Crystal record: Ba2Ni2Pd2Sb3 (I-4m2)

Ba2Ni2Pd2Sb3 was built from Ca2Pt2Pd2P3 (I-4m2; itself a constructed crystal) by replacing Ca by Ba, then replacing P by Sb, then replacing Pt by Ni.

How was it computed?
r2SCAN: meta-GGA DFT (our DFT code), gave the structure
HSE06: hybrid DFT (our DFT code), relaxed for itself
PBEsol: plane-wave DFT (our DFT code), relaxed for itself

Computing times, on virtual CPUs of a shared AMD EPYC server
Method | k-points | One run
r2SCAN (our DFT code) | 7×7×7 | 2.2 min on 1 CPU
PBEsol (our DFT code) | 7×7×7 | 87 s on 1 CPU
MS2 (VASP) | 7×7×7 | not given
HSE06 (our DFT code) | 7×7×7 | 1.7 min on 12 CPUs
PBEsol+DMFT (w2dynamics) | 8×8×8 | not given
One run is the wall time to compute the 9-atom cell from scratch, at fixed geometry with those k-points, plus any analysis of its bands, orbitals and charges, which differs between methods. DMFT's k-points and times are for primitive cells, which can have fewer atoms, and one run covers its bands and all the iterations of its loop.

The properties listed below are for a state with no moment on Ni. HSE06 tends to make a metal's bands too wide and its moments too large, so a GGA is often nearer to measurement. The density of states is a broadened average over interpolated bands, and can be 20% or more from the value at the Fermi level itself.

Where are the atoms?
The crystal is tetragonal (I-4m2). Its primitive cell in POSCAR format:
Ba2Ni2Pd2Sb3
1.0
0 -4.5972 0
-4.5972 0 0
2.2986 -2.2986 -10.4343
Sb Ba Pd Ni
3 2 2 2
Direct
0.25 0.25 0.5
0.4258 0.5742 0.1485
0.5742 0.4258 0.8515
0.13 0.87 0.7401
0.87 0.13 0.2599
0.4999 0.0001 0.0001
0.0001 0.4999 0.9999
0.3046 0.6954 0.3907
0.6954 0.3046 0.6093

What does the calculation predict?
Property | r2SCAN | HSE06 | PBEsol
Formation energy (eV/atom) | −0.593 | −0.678 | −0.540
Volume per atom (Å³) | 24.50 | 24.35 | 23.59
Bulk modulus (GPa) | 71 | n/a | 76
Density of states at E_F (states/eV per atom) | 0.54 | 0.41 | 0.59
Shear modulus (GPa) | 29 | n/a | 29
Debye temperature from elasticity (K) | 230 | n/a | 226

It has no band gap in r2SCAN. It has none in HSE06 either. Local-orbital vdW-DF2 in the program SIESTA disagrees on the volume per atom, giving 27.66 Å³. Dynamical mean-field theory (PBEsol+DMFT in w2dynamics; U = 8.5 eV and J = 0.93 eV on Ni d; a static U of 2 eV on Sb p) describes the paramagnet at 600 K. Such results depend on U and J, and some true Mott insulators stay metals. The paramagnet is a Fermi liquid. It has a mass enhancement of 1.8 and no large unscreened d moment.

What is known of its stability?
At 0 K, PBEsol finds no imaginary vibration at the zone centre.